Relaxed structures: R-3m Sb(0001) on Fm-3m SrCl2(111)

4 cells of Sb(0001) on 3 of SrCl2(111), with [11-20] along [1-21]; the film is strained by −1.5% and −1.5% in the plane and +2.0% along its normal. The learned potential PET-MAD placed the film on the substrate, for up to three pairs of terminations. DFT then relaxed up to 6 Å on each side of the interface, with the rest of the substrate held and the rest of the film rigid, and the same atoms of each slab alone.

The interface (Cl30Sb32Sr15), relaxed in r2SCAN+rVV10:
77
Lattice="0 8.5269 0 -7.3845 -4.2634 0 0 0 48" pbc="T T F"
Cl -4.921 -2.839 6.706
Cl -7.383 1.424 6.706
Cl -2.46 1.424 6.706
Sr -4.925 2.84 7.808
Sr -0.002 2.84 7.808
Sr -2.464 7.103 7.808
Cl -4.922 0.001 8.808
Cl 0.001 0.001 8.808
Cl -2.461 4.264 8.808
Cl -2.463 -1.422 10.806
Cl -4.925 2.842 10.806
Cl -0.002 2.842 10.806
Sr -4.923 0 11.805
Sr 0 0 11.805
Sr -2.462 4.263 11.805
Cl -4.923 -2.842 12.81
Cl -2.462 1.421 12.81
Cl 0 5.685 12.81
Cl -4.923 0 14.82
Cl 0 0 14.82
Cl -2.462 4.263 14.82
Sr -4.923 -2.842 15.825
Sr -2.462 1.421 15.825
Sr 0 5.685 15.825
Cl -2.462 -1.421 16.83
Cl -4.923 2.842 16.83
Cl 0 2.842 16.83
Cl -4.923 -2.842 18.84
Cl -2.462 1.421 18.84
Cl 0 5.685 18.84
Sr -2.462 -1.421 19.845
Sr -4.923 2.842 19.845
Sr 0 2.842 19.845
Cl -4.922 -0.002 20.837
Cl -0.001 0.001 20.835
Cl -2.461 4.264 20.851
Cl -7.367 -1.429 22.836
Cl -2.458 -1.405 22.837
Cl -4.941 2.832 22.83
Sr -4.924 0 23.823
Sr -7.383 4.26 23.822
Sr -2.457 4.266 23.851
Cl -2.467 1.461 24.857
Cl -4.891 5.659 24.863
Cl -0.024 5.667 24.885
Sb -6.019 2.232 28.146
Sb -2.362 4.332 28.111
Sb -6.089 -2.027 28.154
Sb -2.352 0.027 28.156
Sb -4.814 0.088 29.702
Sb -1.154 2.207 29.683
Sb -4.81 4.377 29.677
Sb -1.104 6.446 29.679
Sb -7.264 -4.158 32.038
Sb -3.571 -2.022 32.036
Sb -7.264 0.103 32.037
Sb -3.577 2.242 32.035
Sb -6.026 -2.01 33.577
Sb -2.334 0.121 33.577
Sb -6.026 2.253 33.577
Sb -2.334 4.385 33.577
Sb -4.796 0.121 35.884
Sb -1.103 2.253 35.884
Sb -4.796 4.385 35.884
Sb -1.103 6.516 35.884
Sb -7.26 -4.147 37.413
Sb -3.568 -2.015 37.413
Sb -7.26 0.116 37.413
Sb -3.568 2.248 37.413
Sb -6.027 -2.006 39.794
Sb -2.335 0.126 39.794
Sb -6.027 2.257 39.794
Sb -2.335 4.389 39.794
Sb -4.797 0.122 41.327
Sb -1.105 2.253 41.327
Sb -4.797 4.385 41.327
Sb -1.105 6.517 41.327

The strained slab of R-3m Sb(0001) alone (Sb32), relaxed in r2SCAN+rVV10:
32
Lattice="0 8.5269 0 -7.3845 -4.2634 0 0 0 26.88" pbc="T T F"
Sb -6.064 -2.074 6.839
Sb -2.371 0.057 6.836
Sb -6.063 2.189 6.836
Sb -2.371 4.321 6.838
Sb -4.827 0.066 8.38
Sb -1.137 2.196 8.38
Sb -4.829 4.327 8.38
Sb -1.135 6.461 8.38
Sb -7.281 -4.181 10.741
Sb -3.589 -2.049 10.74
Sb -7.281 0.083 10.74
Sb -3.589 2.214 10.741
Sb -6.045 -2.04 12.278
Sb -2.352 0.092 12.278
Sb -6.045 2.224 12.278
Sb -2.352 4.355 12.278
Sb -4.814 0.092 14.585
Sb -1.122 2.224 14.585
Sb -4.814 4.355 14.585
Sb -1.122 6.487 14.585
Sb -7.279 -4.176 16.114
Sb -3.586 -2.045 16.114
Sb -7.279 0.087 16.114
Sb -3.586 2.219 16.114
Sb -6.045 -2.035 18.495
Sb -2.353 0.096 18.495
Sb -6.045 2.228 18.495
Sb -2.353 4.36 18.495
Sb -4.815 0.092 20.028
Sb -1.123 2.224 20.028
Sb -4.815 4.356 20.028
Sb -1.123 6.488 20.028
